Relaxed structures from a DFT study of Al on Se's site in free-standing monolayer 2H-MoSe2

They can include metastable forms and reference structures, such as a clean host or a free molecule. Learned potentials proposed many of the starting structures, and made any amorphous part.

A slab (AlMo36Se71, net moment 3 μB), relaxed in HSE06:
108
Lattice="19.6876 0 0 -9.8438 17.05 0 0 0 19" pbc="T T F"
Se 0 1.9 7.685
Se 3.304 1.896 7.723
Se 16.384 1.896 7.723
Se -1.648 4.763 7.723
Se 1.649 4.763 7.723
Se -8.188 16.091 7.724
Se 8.189 16.091 7.724
Se 6.568 1.903 7.786
Se 9.844 1.902 7.798
Se 13.12 1.903 7.786
Se 4.926 4.744 7.784
Se 8.205 4.743 7.798
Se 11.483 4.743 7.798
Se 14.762 4.744 7.784
Se -3.286 7.588 7.786
Se 0 7.592 7.778
Se 3.286 7.588 7.786
Se 6.565 7.585 7.798
Se 9.844 7.584 7.803
Se 13.123 7.585 7.798
Se -4.924 10.425 7.798
Se -1.642 10.428 7.791
Se 1.642 10.428 7.791
Se 4.924 10.425 7.798
Se 8.204 10.423 7.798
Se 11.484 10.423 7.798
Se -6.562 13.261 7.786
Se -3.279 13.265 7.791
Se 0 13.267 7.795
Se 3.28 13.265 7.791
Se 6.562 13.261 7.786
Se 9.844 13.263 7.785
Se -4.915 16.104 7.779
Se -1.637 16.108 7.791
Se 1.638 16.108 7.791
Se 4.915 16.104 7.779
Mo 0 0.017 9.328
Mo -1.631 2.842 9.327
Mo 1.631 2.842 9.327
Mo 3.263 0.017 9.4
Mo 6.56 0.008 9.434
Mo 9.844 0.006 9.445
Mo 13.128 0.008 9.434
Mo 16.425 0.017 9.4
Mo 4.908 2.842 9.42
Mo 8.2 2.848 9.446
Mo 11.488 2.848 9.446
Mo 14.78 2.842 9.42
Mo -3.27 5.68 9.42
Mo 0 5.668 9.399
Mo 3.27 5.68 9.42
Mo 6.56 5.688 9.444
Mo 13.128 5.688 9.444
Mo -4.92 8.528 9.446
Mo -1.641 8.528 9.434
Mo 1.642 8.528 9.434
Mo 4.921 8.528 9.446
Mo -6.565 11.376 9.446
Mo -3.281 11.373 9.444
Mo 0 11.371 9.443
Mo 3.281 11.373 9.444
Mo 6.565 11.376 9.446
Mo 9.844 11.375 9.444
Mo -8.205 14.229 9.421
Mo -4.925 14.215 9.435
Mo -1.642 14.215 9.443
Mo 1.642 14.215 9.443
Mo 4.925 14.215 9.434
Mo 8.206 14.229 9.421
Mo 9.844 5.688 9.451
Mo 8.203 8.531 9.451
Mo 11.485 8.531 9.451
Se 3.218 1.899 11.049
Se 16.47 1.899 11.049
Se -1.607 4.688 11.049
Se 1.607 4.688 11.049
Se -8.233 16.165 11.05
Se 8.233 16.165 11.05
Se 6.542 1.901 11.084
Se 9.844 1.9 11.095
Se 13.146 1.901 11.084
Se 4.905 4.732 11.076
Se 8.198 4.74 11.098
Se 11.49 4.74 11.098
Se 14.783 4.732 11.076
Se -3.271 7.566 11.084
Se 0 7.557 11.067
Se 3.272 7.566 11.084
Se 6.558 7.58 11.098
Se 9.844 7.584 11.101
Se 13.13 7.58 11.098
Se -4.921 10.425 11.095
Se -1.64 10.418 11.091
Se 1.64 10.418 11.091
Se 4.922 10.425 11.095
Se 8.204 10.431 11.098
Se 11.484 10.431 11.098
Se -6.573 13.284 11.084
Se -3.287 13.271 11.091
Se 0 13.267 11.092
Se 3.287 13.271 11.091
Se 6.573 13.284 11.084
Se 9.844 13.286 11.077
Se -4.944 16.122 11.067
Se -1.647 16.111 11.091
Se 1.647 16.111 11.091
Se 4.945 16.122 11.067
Al 0 1.902 11.315

A slab (AlMo36Se71, charge -1), relaxed in HSE06:
108
Lattice="19.6876 0 0 -9.8438 17.05 0 0 0 19" pbc="T T F"
Se 3.338 1.872 7.819
Se 16.35 1.872 7.819
Se -1.65 4.796 7.819
Se 1.651 4.796 7.819
Se -8.156 16.064 7.819
Se 8.157 16.064 7.819
Se 0.001 1.894 7.936
Se 6.583 1.889 7.869
Se 9.844 1.891 7.882
Se 13.105 1.889 7.869
Se 4.926 4.738 7.876
Se 8.206 4.735 7.88
Se 11.482 4.735 7.88
Se 14.762 4.738 7.876
Se -3.286 7.598 7.869
Se 0.001 7.595 7.873
Se 3.287 7.598 7.869
Se 6.564 7.58 7.88
Se 9.844 7.577 7.884
Se 13.125 7.58 7.88
Se -4.918 10.421 7.882
Se -1.639 10.427 7.877
Se 1.64 10.427 7.877
Se 4.919 10.421 7.882
Se 8.202 10.417 7.88
Se 11.487 10.417 7.88
Se -6.547 13.246 7.869
Se 6.548 13.246 7.869
Se -3.273 13.258 7.877
Se 0 13.261 7.881
Se 3.274 13.258 7.877
Se 9.844 13.257 7.876
Se -4.907 16.094 7.873
Se -1.634 16.097 7.877
Se 1.634 16.097 7.877
Se 4.907 16.094 7.873
Mo 1.754 2.906 9.448
Mo 17.935 2.906 9.448
Mo 9.844 16.92 9.448
Mo 4.939 2.824 9.508
Mo 8.207 2.839 9.53
Mo 11.482 2.839 9.53
Mo 14.75 2.824 9.508
Mo -3.274 5.706 9.508
Mo 0 5.687 9.501
Mo 3.275 5.706 9.508
Mo 6.566 5.685 9.525
Mo 9.844 5.681 9.531
Mo 13.122 5.685 9.525
Mo -4.921 8.528 9.53
Mo -1.645 8.536 9.523
Mo 1.646 8.536 9.523
Mo 4.922 8.528 9.53
Mo 8.202 8.526 9.531
Mo 11.487 8.526 9.531
Mo -6.559 11.365 9.53
Mo -3.277 11.369 9.531
Mo 0 11.368 9.531
Mo 3.278 11.369 9.531
Mo 6.559 11.365 9.53
Mo 9.844 11.362 9.525
Mo -8.18 14.202 9.508
Mo -4.914 14.199 9.523
Mo -1.638 14.207 9.531
Mo 1.639 14.207 9.531
Mo 4.915 14.199 9.523
Mo 8.181 14.202 9.508
Mo -6.558 17.047 9.501
Mo -3.269 17.048 9.523
Mo 0 17.045 9.531
Mo 3.27 17.048 9.523
Mo 6.559 17.047 9.501
Al 0 1.894 10.885
Se 3.273 1.892 11.158
Se 6.563 1.89 11.176
Se 9.844 1.892 11.18
Se 13.126 1.89 11.175
Se 16.415 1.892 11.158
Se -1.635 4.729 11.158
Se 1.635 4.729 11.158
Se 4.913 4.731 11.154
Se 8.201 4.735 11.179
Se 11.488 4.735 11.179
Se 14.775 4.731 11.154
Se -3.277 7.579 11.175
Se 0 7.573 11.159
Se 3.278 7.579 11.175
Se 6.561 7.576 11.179
Se 9.844 7.577 11.179
Se 13.128 7.576 11.179
Se -4.919 10.42 11.18
Se -1.639 10.42 11.181
Se 1.64 10.42 11.181
Se 4.92 10.42 11.18
Se 8.204 10.422 11.179
Se 11.485 10.422 11.179
Se -6.559 13.263 11.175
Se -3.279 13.262 11.181
Se 0 13.261 11.181
Se 3.28 13.262 11.181
Se 6.56 13.263 11.175
Se 9.844 13.271 11.154
Se -8.205 16.111 11.158
Se -4.925 16.105 11.159
Se -1.64 16.101 11.181
Se 1.641 16.101 11.181
Se 4.926 16.105 11.159
Se 8.206 16.111 11.158

A slab (AlMo36Se71, charge -2, net moment 1 μB), relaxed in HSE06:
108
Lattice="19.6876 0 0 -9.8438 17.05 0 0 0 19" pbc="T T F"
Se 0 1.894 7.826
Se 3.319 1.869 7.815
Se 16.369 1.869 7.816
Se -1.637 4.781 7.816
Se 1.638 4.781 7.815
Se -8.162 16.083 7.815
Se 8.163 16.083 7.815
Se 6.575 1.887 7.87
Se 9.845 1.89 7.885
Se 13.114 1.887 7.871
Se 4.921 4.735 7.868
Se 8.204 4.733 7.884
Se 11.485 4.733 7.884
Se 14.768 4.735 7.868
Se -3.281 7.591 7.871
Se 0.001 7.6 7.863
Se 3.282 7.592 7.87
Se 6.561 7.579 7.884
Se 9.845 7.578 7.889
Se 13.128 7.579 7.884
Se -4.918 10.421 7.885
Se -1.638 10.429 7.88
Se 1.64 10.429 7.88
Se 4.919 10.422 7.885
Se 8.201 10.42 7.884
Se 11.488 10.42 7.884
Se -6.55 13.254 7.87
Se -3.272 13.258 7.88
Se 0.001 13.261 7.885
Se 3.273 13.258 7.88
Se 6.551 13.254 7.87
Se 9.845 13.263 7.868
Se -4.902 16.092 7.863
Se -1.633 16.096 7.88
Se 1.634 16.096 7.88
Se 4.903 16.092 7.864
Mo 1.675 2.861 9.421
Mo 18.014 2.861 9.421
Mo 9.845 17.011 9.421
Mo 4.922 2.828 9.5
Mo 8.203 2.837 9.531
Mo 11.486 2.837 9.531
Mo 14.767 2.828 9.501
Mo -3.269 5.69 9.501
Mo 0.001 5.695 9.49
Mo 3.27 5.69 9.5
Mo 6.56 5.681 9.525
Mo 9.844 5.68 9.534
Mo 13.129 5.681 9.526
Mo -4.917 8.527 9.531
Mo -1.639 8.534 9.522
Mo 1.64 8.534 9.522
Mo 4.918 8.527 9.531
Mo 8.201 8.526 9.534
Mo 11.488 8.526 9.534
Mo -6.558 11.37 9.531
Mo -3.276 11.369 9.534
Mo 0.001 11.37 9.534
Mo 3.277 11.369 9.534
Mo 6.559 11.37 9.531
Mo 9.844 11.371 9.525
Mo -8.191 14.215 9.5
Mo -4.912 14.204 9.522
Mo -1.637 14.206 9.534
Mo 1.638 14.207 9.534
Mo 4.914 14.204 9.522
Mo 8.192 14.215 9.5
Mo -6.552 17.044 9.49
Mo -3.273 17.044 9.522
Mo 0.001 17.044 9.534
Mo 3.274 17.044 9.522
Mo 6.553 17.044 9.491
Se 3.228 1.893 11.134
Se 16.461 1.893 11.135
Se -1.611 4.69 11.135
Se 1.613 4.69 11.134
Se -8.228 16.15 11.135
Se 8.229 16.15 11.134
Al 0.001 1.894 11.179
Se 6.545 1.89 11.169
Se 9.844 1.892 11.181
Se 13.143 1.89 11.17
Se 4.899 4.722 11.151
Se 8.196 4.732 11.178
Se 11.493 4.732 11.179
Se 14.79 4.722 11.152
Se -3.268 7.564 11.17
Se 0.001 7.566 11.159
Se 3.27 7.564 11.169
Se 6.556 7.573 11.178
Se 9.844 7.578 11.181
Se 13.133 7.573 11.179
Se -4.919 10.421 11.181
Se -1.638 10.417 11.182
Se 1.64 10.417 11.182
Se 4.92 10.421 11.181
Se 8.205 10.428 11.178
Se 11.484 10.428 11.178
Se -6.567 13.278 11.169
Se -3.282 13.264 11.182
Se 0.001 13.261 11.185
Se 3.283 13.264 11.182
Se 6.569 13.278 11.169
Se 9.845 13.289 11.151
Se -4.932 16.109 11.159
Se -1.643 16.102 11.181
Se 1.644 16.102 11.182
Se 4.933 16.108 11.159

A slab (AlMo36Se71, charge +2, net moment 1 μB), relaxed in rev-vdW-DF2:
108
Lattice="19.8217 0 0 -9.9108 17.1661 0 0 0 19" pbc="T T F"
Se 0 1.909 7.502
Se 3.3 1.928 7.579
Se 6.606 1.916 7.638
Se 9.911 1.914 7.648
Se 13.215 1.916 7.637
Se 16.522 1.928 7.58
Se -1.667 4.767 7.597
Se 1.667 4.768 7.596
Se 4.959 4.776 7.644
Se 8.261 4.774 7.649
Se 11.561 4.774 7.649
Se 14.863 4.776 7.644
Se -3.31 13.348 7.645
Se 0 13.348 7.648
Se 3.31 13.348 7.645
Se 9.911 13.349 7.644
Se -6.619 13.35 7.643
Se 6.619 13.35 7.643
Se -8.294 16.209 7.592
Se -4.967 16.215 7.635
Se -1.655 16.216 7.642
Se 1.655 16.216 7.642
Se 4.967 16.215 7.634
Se 8.294 16.209 7.592
Se -3.314 7.623 7.652
Se 0 7.617 7.656
Se 3.315 7.623 7.652
Se 6.613 7.634 7.653
Se 9.911 7.634 7.654
Se 13.209 7.634 7.653
Se -4.963 10.489 7.655
Se -1.656 10.482 7.651
Se 1.656 10.482 7.651
Se 4.963 10.489 7.655
Se 8.262 10.49 7.653
Se 11.56 10.49 7.653
Mo 0 0.072 9.234
Mo -1.587 2.835 9.21
Mo 1.588 2.837 9.208
Mo 3.246 0.031 9.269
Mo 6.593 0.01 9.309
Mo 9.911 0.003 9.317
Mo 13.228 0.01 9.308
Mo 16.575 0.031 9.269
Mo 4.929 2.86 9.302
Mo 8.252 2.867 9.321
Mo 11.57 2.866 9.321
Mo 14.892 2.86 9.301
Mo 0 5.658 9.298
Mo 3.296 5.702 9.317
Mo 6.61 5.725 9.325
Mo 9.911 5.725 9.327
Mo 13.212 5.725 9.325
Mo 16.527 5.702 9.317
Mo -1.658 8.567 9.325
Mo 1.658 8.566 9.325
Mo 4.96 8.578 9.33
Mo 8.261 8.586 9.33
Mo 11.561 8.586 9.331
Mo 14.861 8.578 9.331
Mo -3.308 11.442 9.324
Mo 0 11.435 9.322
Mo 3.308 11.442 9.324
Mo 6.616 11.45 9.327
Mo 9.911 11.448 9.327
Mo 13.206 11.45 9.327
Mo -8.271 14.328 9.313
Mo -4.972 14.309 9.313
Mo -1.659 14.308 9.317
Mo 1.658 14.308 9.316
Mo 4.972 14.309 9.312
Mo 8.271 14.327 9.312
Se 3.221 1.907 10.942
Se 16.599 1.907 10.942
Se -8.306 16.284 10.949
Se 8.306 16.284 10.949
Se 6.585 1.91 10.985
Se 9.911 1.909 10.992
Se 13.237 1.909 10.985
Se -1.622 4.721 10.997
Se 1.622 4.722 10.996
Se 4.959 4.758 10.987
Se 8.26 4.768 11.001
Se 11.562 4.767 11.001
Se 14.863 4.758 10.987
Se -3.305 7.615 10.997
Se 0 7.593 10.98
Se 3.305 7.615 10.997
Se 6.611 7.629 11.006
Se 9.911 7.63 11.006
Se 13.211 7.629 11.006
Se -4.961 10.494 11
Se -1.653 10.483 10.996
Se 1.653 10.483 10.996
Se 4.961 10.494 11
Se 8.261 10.496 11.005
Se 11.56 10.496 11.005
Se -6.62 13.37 10.992
Se -3.314 13.36 10.99
Se 0 13.353 10.988
Se 3.314 13.36 10.99
Se 6.619 13.37 10.992
Se 9.911 13.364 10.992
Se -5 16.237 10.961
Se -1.663 16.219 10.986
Se 1.663 16.219 10.985
Se 5 16.237 10.961
Al 0.002 2.614 11.498

A slab (AlMo36Se71, charge +1, net moment 2 μB), relaxed in rev-vdW-DF2:
108
Lattice="19.8217 0 0 -9.9108 17.1661 0 0 0 19" pbc="T T F"
Se 0 1.923 7.605
Se 3.339 1.911 7.644
Se 16.482 1.91 7.645
Se 6.623 1.911 7.719
Se 9.911 1.911 7.733
Se 13.199 1.911 7.72
Se -1.663 4.779 7.675
Se 1.663 4.779 7.673
Se 4.963 4.779 7.727
Se 8.264 4.779 7.737
Se 11.559 4.779 7.738
Se 14.859 4.779 7.728
Se -3.312 7.626 7.745
Se 0 7.619 7.745
Se 3.312 7.626 7.744
Se 6.612 7.641 7.748
Se 13.21 7.641 7.749
Se -1.655 10.483 7.749
Se 1.655 10.483 7.748
Se -3.308 13.345 7.742
Se 0 13.343 7.744
Se 3.308 13.345 7.743
Se -6.622 13.359 7.747
Se 6.622 13.359 7.748
Se -8.293 16.225 7.705
Se -4.956 16.208 7.724
Se -1.65 16.208 7.731
Se 1.65 16.208 7.731
Se 4.956 16.208 7.725
Se 8.292 16.225 7.706
Se 9.911 7.642 7.752
Se -4.963 10.493 7.756
Se 4.963 10.493 7.756
Se 8.263 10.501 7.757
Se 11.559 10.501 7.757
Se 9.911 13.364 7.752
Mo 0 0.115 9.346
Mo 1.664 2.818 9.278
Mo 18.158 2.817 9.28
Mo 3.273 0.034 9.362
Mo 6.604 0.008 9.395
Mo 9.911 0.001 9.404
Mo 13.217 0.008 9.396
Mo 16.549 0.033 9.363
Mo 4.95 2.855 9.378
Mo 8.258 2.866 9.406
Mo 11.563 2.866 9.406
Mo 14.872 2.855 9.379
Mo 0 5.666 9.38
Mo 3.294 5.699 9.396
Mo 6.611 5.726 9.412
Mo 9.911 5.728 9.417
Mo 13.211 5.726 9.413
Mo 16.528 5.699 9.398
Mo -1.655 8.567 9.417
Mo 1.655 8.567 9.416
Mo 4.957 8.579 9.425
Mo 8.26 8.591 9.428
Mo 11.562 8.591 9.428
Mo 14.864 8.579 9.425
Mo -3.306 11.442 9.422
Mo 0 11.434 9.419
Mo 3.306 11.442 9.422
Mo -6.614 11.456 9.429
Mo 6.614 11.456 9.429
Mo 9.911 11.459 9.431
Mo -8.27 14.341 9.416
Mo -4.964 14.311 9.41
Mo -1.655 14.305 9.411
Mo 1.655 14.305 9.411
Mo 4.964 14.311 9.41
Mo 8.27 14.34 9.417
Se 3.263 1.908 11.037
Se 16.559 1.908 11.038
Se 6.595 1.911 11.068
Se 9.911 1.908 11.078
Se 13.226 1.911 11.068
Se -1.621 4.682 11.057
Se 1.622 4.682 11.056
Se 4.954 4.754 11.066
Se 8.259 4.767 11.086
Se 11.563 4.767 11.086
Se 14.868 4.754 11.067
Se -3.299 7.602 11.086
Se 0 7.583 11.068
Se 3.299 7.601 11.085
Se 6.608 7.626 11.096
Se 9.911 7.631 11.098
Se 13.214 7.626 11.097
Se -4.957 10.493 11.097
Se -1.652 10.478 11.092
Se 1.652 10.478 11.092
Se 4.957 10.492 11.097
Se 8.26 10.5 11.104
Se 11.562 10.5 11.104
Se -6.616 13.38 11.091
Se -3.309 13.36 11.086
Se 0 13.352 11.084
Se 3.309 13.359 11.087
Se 6.616 13.379 11.091
Se 9.911 13.38 11.096
Se -4.984 16.238 11.054
Se -1.659 16.219 11.076
Se 1.658 16.219 11.076
Se 4.983 16.238 11.054
Se -8.291 16.307 11.05
Se 8.291 16.306 11.051
Al 0.003 2.299 11.395

A slab (AlMo36Se71, net moment 3 μB), relaxed in rev-vdW-DF2:
108
Lattice="19.8217 0 0 -9.9108 17.1661 0 0 0 19" pbc="T T F"
Se 0 1.908 7.671
Se 3.321 1.906 7.708
Se 16.502 1.907 7.71
Se -1.66 4.783 7.71
Se 1.659 4.784 7.709
Se -8.251 16.199 7.709
Se 8.25 16.198 7.709
Se 6.612 1.909 7.767
Se 9.911 1.909 7.779
Se 13.21 1.91 7.768
Se 4.958 4.77 7.765
Se 8.261 4.769 7.779
Se 11.562 4.769 7.78
Se 14.864 4.77 7.766
Se -3.308 7.632 7.768
Se 0 7.634 7.762
Se 3.308 7.633 7.767
Se 6.609 7.63 7.779
Se 9.911 7.629 7.784
Se 13.213 7.63 7.78
Se -4.957 10.489 7.78
Se -1.653 10.492 7.773
Se 1.653 10.492 7.773
Se 4.957 10.49 7.779
Se 8.259 10.489 7.779
Se 11.563 10.489 7.779
Se -6.607 13.346 7.767
Se -3.302 13.349 7.773
Se 3.302 13.349 7.773
Se 6.606 13.346 7.767
Se 9.911 13.348 7.765
Se 0 13.351 7.777
Se -4.951 16.21 7.761
Se -1.649 16.212 7.773
Se 1.649 16.212 7.773
Se 4.951 16.21 7.762
Mo -0.001 0.019 9.341
Mo -1.635 2.852 9.342
Mo 1.637 2.852 9.339
Mo 3.28 0.014 9.403
Mo 6.604 0.003 9.438
Mo 9.911 0 9.448
Mo 13.217 0.003 9.439
Mo 16.542 0.013 9.404
Mo 4.941 2.855 9.424
Mo 8.255 2.861 9.449
Mo 11.567 2.861 9.45
Mo 14.881 2.855 9.426
Mo -3.291 5.712 9.426
Mo 0 5.695 9.405
Mo 3.291 5.713 9.425
Mo 6.605 5.72 9.447
Mo 13.217 5.72 9.448
Mo -1.653 8.579 9.439
Mo 1.653 8.579 9.439
Mo 4.953 8.58 9.45
Mo -6.609 11.448 9.45
Mo -3.303 11.444 9.449
Mo 0 11.442 9.447
Mo 3.303 11.444 9.449
Mo 6.609 11.447 9.45
Mo 9.911 11.447 9.447
Mo -8.261 14.321 9.425
Mo -4.96 14.306 9.438
Mo -1.654 14.306 9.447
Mo 1.653 14.306 9.447
Mo 4.959 14.306 9.439
Mo 8.261 14.321 9.425
Mo 9.911 5.721 9.455
Mo -4.953 8.58 9.45
Mo 8.258 8.584 9.455
Mo 11.563 8.584 9.455
Se 3.241 1.907 11.077
Se 6.587 1.908 11.11
Se 9.911 1.907 11.121
Se 13.235 1.908 11.111
Se 16.582 1.906 11.079
Se -1.619 4.714 11.079
Se 1.619 4.713 11.078
Se 4.939 4.759 11.103
Se 8.254 4.766 11.124
Se 11.568 4.766 11.124
Se 14.883 4.759 11.104
Se -3.294 7.612 11.112
Se 0 7.6 11.094
Se 3.294 7.611 11.111
Se 6.603 7.626 11.124
Se 9.911 7.629 11.127
Se 13.219 7.626 11.124
Se -4.955 10.491 11.121
Se -1.651 10.483 11.118
Se 1.651 10.483 11.118
Se 4.955 10.491 11.121
Se 8.26 10.496 11.124
Se 11.562 10.496 11.124
Se -6.618 13.369 11.111
Se -3.31 13.356 11.117
Se 0 13.351 11.119
Se 3.309 13.356 11.118
Se 6.618 13.369 11.111
Se 9.911 13.371 11.103
Se -4.981 16.227 11.093
Se -1.659 16.215 11.117
Se 1.659 16.215 11.117
Se 4.981 16.227 11.093
Se -8.29 16.269 11.077
Se 8.29 16.267 11.078
Al 0.005 1.908 11.329

A slab (AlMo36Se71, charge -1), relaxed in rev-vdW-DF2:
108
Lattice="19.8217 0 0 -9.9108 17.1661 0 0 0 19" pbc="T T F"
Se 3.351 1.886 7.803
Se 6.624 1.902 7.842
Se 13.199 1.902 7.843
Se 16.471 1.886 7.804
Se -1.657 4.819 7.804
Se 1.657 4.82 7.804
Se 4.956 4.769 7.849
Se -3.307 7.645 7.843
Se 0 7.646 7.845
Se 3.308 7.646 7.843
Se -1.65 10.497 7.848
Se 1.651 10.498 7.848
Se -6.594 13.339 7.841
Se -3.296 13.348 7.847
Se 3.297 13.348 7.848
Se 6.595 13.34 7.843
Se 9.911 13.351 7.849
Se -8.217 16.182 7.803
Se -4.941 16.204 7.844
Se -1.645 16.208 7.847
Se 1.646 16.208 7.848
Se 4.942 16.204 7.846
Se 8.217 16.182 7.804
Se 0 1.907 7.922
Se 9.912 1.904 7.852
Se 8.261 4.767 7.852
Se 11.562 4.767 7.852
Se 14.866 4.768 7.85
Se 6.607 7.631 7.852
Se 9.911 7.629 7.856
Se 13.215 7.631 7.852
Se -4.952 10.491 7.852
Se 4.953 10.492 7.853
Se 8.257 10.49 7.852
Se 11.565 10.49 7.851
Se 0.001 13.351 7.851
Mo 4.97 2.844 9.507
Mo 14.853 2.844 9.508
Mo 1.757 2.922 9.461
Mo 8.262 2.858 9.523
Mo 11.561 2.858 9.524
Mo 18.066 2.921 9.462
Mo -3.296 5.742 9.508
Mo 0 5.732 9.505
Mo 3.296 5.742 9.507
Mo 6.609 5.723 9.52
Mo 9.911 5.72 9.525
Mo 13.213 5.723 9.521
Mo -4.954 8.586 9.524
Mo -1.655 8.595 9.519
Mo 1.656 8.595 9.519
Mo 4.954 8.587 9.524
Mo 8.257 8.584 9.525
Mo 11.565 8.584 9.525
Mo -6.603 11.443 9.523
Mo -3.299 11.446 9.523
Mo 0 11.446 9.523
Mo 3.3 11.446 9.524
Mo 6.604 11.443 9.524
Mo 9.911 11.442 9.52
Mo -8.237 14.301 9.507
Mo -4.947 14.296 9.517
Mo -1.649 14.304 9.522
Mo 1.65 14.304 9.523
Mo 4.947 14.296 9.519
Mo 8.238 14.301 9.507
Mo 9.911 17.044 9.461
Mo -6.599 17.161 9.503
Mo -3.291 17.163 9.517
Mo 0 17.161 9.523
Mo 3.292 17.163 9.519
Mo 6.599 17.161 9.505
Al 0.001 1.907 10.939
Se 3.299 1.901 11.184
Se 6.608 1.902 11.193
Se 9.911 1.904 11.196
Se 13.214 1.902 11.194
Se 16.524 1.901 11.185
Se -1.644 4.766 11.185
Se 1.645 4.767 11.184
Se 4.947 4.763 11.175
Se 8.257 4.766 11.195
Se 11.565 4.767 11.195
Se 14.875 4.763 11.176
Se -3.3 7.632 11.194
Se 0 7.632 11.181
Se 3.3 7.632 11.194
Se 6.605 7.628 11.195
Se 9.911 7.629 11.195
Se 13.217 7.628 11.195
Se -4.952 10.492 11.196
Se -1.65 10.493 11.197
Se 1.651 10.493 11.197
Se 4.953 10.492 11.196
Se 8.259 10.493 11.195
Se 11.563 10.493 11.195
Se -6.602 13.353 11.193
Se -3.3 13.352 11.196
Se 0 13.351 11.195
Se 3.301 13.351 11.197
Se 6.603 13.353 11.194
Se 9.912 13.361 11.175
Se -8.256 16.22 11.184
Se -4.953 16.211 11.18
Se -1.65 16.21 11.196
Se 1.65 16.21 11.197
Se 4.953 16.211 11.181
Se 8.257 16.219 11.185

A slab (AlMo36Se71, charge -2, net moment 1 μB), relaxed in rev-vdW-DF2:
108
Lattice="19.8217 0 0 -9.9108 17.1661 0 0 0 19" pbc="T T F"
Se 0.001 1.907 7.802
Se 3.335 1.884 7.794
Se 6.617 1.9 7.843
Se 13.207 1.901 7.842
Se 16.49 1.886 7.795
Se -1.647 4.805 7.795
Se 1.647 4.805 7.794
Se 4.952 4.766 7.84
Se 14.869 4.767 7.84
Se -3.302 7.64 7.843
Se 3.302 7.64 7.842
Se 0 7.651 7.831
Se -1.65 10.499 7.849
Se 1.65 10.499 7.848
Se -6.597 13.347 7.843
Se -3.295 13.348 7.849
Se 3.295 13.348 7.848
Se 6.597 13.347 7.842
Se 9.911 13.355 7.84
Se -8.225 16.197 7.795
Se -4.937 16.202 7.832
Se -1.645 16.207 7.849
Se 1.645 16.207 7.848
Se 4.937 16.202 7.831
Se 8.224 16.197 7.794
Se 9.911 1.903 7.855
Se 8.259 4.765 7.856
Se 11.563 4.765 7.856
Se 6.604 7.63 7.856
Se 9.911 7.629 7.861
Se 13.217 7.631 7.856
Se -4.952 10.492 7.855
Se 4.952 10.492 7.854
Se 8.257 10.493 7.856
Se 11.565 10.493 7.857
Se 0 13.351 7.852
Mo 1.678 2.874 9.427
Mo 18.148 2.875 9.429
Mo 9.91 17.136 9.427
Mo 4.953 2.847 9.497
Mo 14.87 2.848 9.497
Mo 8.258 2.854 9.524
Mo 11.565 2.855 9.524
Mo -3.29 5.726 9.497
Mo -0.001 5.739 9.488
Mo 3.291 5.725 9.497
Mo 6.602 5.719 9.519
Mo 9.911 5.719 9.528
Mo 13.22 5.719 9.52
Mo -4.949 8.585 9.525
Mo -1.649 8.593 9.515
Mo 1.649 8.593 9.514
Mo 4.949 8.585 9.524
Mo 8.256 8.585 9.528
Mo 11.565 8.585 9.529
Mo -6.602 11.448 9.525
Mo -3.298 11.447 9.525
Mo 0 11.448 9.524
Mo 3.299 11.447 9.524
Mo 6.602 11.448 9.524
Mo 9.911 11.451 9.52
Mo -8.248 14.315 9.497
Mo -4.945 14.303 9.515
Mo -1.648 14.303 9.525
Mo 1.648 14.303 9.524
Mo 4.945 14.302 9.514
Mo 8.249 14.314 9.497
Mo -6.594 17.159 9.488
Mo -3.296 17.158 9.515
Mo 0 17.16 9.525
Mo 3.296 17.158 9.514
Mo 6.594 17.158 9.487
Al 0.005 1.904 11.206
Se 3.249 1.902 11.157
Se 6.59 1.901 11.186
Se 9.912 1.903 11.196
Se 13.233 1.901 11.185
Se 16.573 1.902 11.156
Se -1.619 4.724 11.157
Se 1.62 4.724 11.155
Se 4.931 4.754 11.171
Se 8.251 4.763 11.194
Se 11.571 4.763 11.194
Se 14.891 4.754 11.172
Se -3.289 7.617 11.186
Se 0 7.622 11.178
Se 3.29 7.616 11.185
Se 6.599 7.625 11.194
Se 9.911 7.629 11.198
Se 13.223 7.625 11.195
Se -4.951 10.492 11.197
Se -1.649 10.489 11.196
Se 1.65 10.489 11.195
Se 4.952 10.492 11.195
Se 8.259 10.5 11.194
Se 11.562 10.5 11.195
Se -6.611 13.37 11.186
Se -3.303 13.354 11.196
Se 0 13.351 11.198
Se 3.304 13.354 11.195
Se 6.611 13.37 11.185
Se 9.911 13.38 11.172
Se -4.963 16.217 11.178
Se -1.654 16.211 11.196
Se 1.654 16.211 11.195
Se 4.962 16.216 11.177
Se -8.283 16.264 11.156
Se 8.281 16.262 11.156
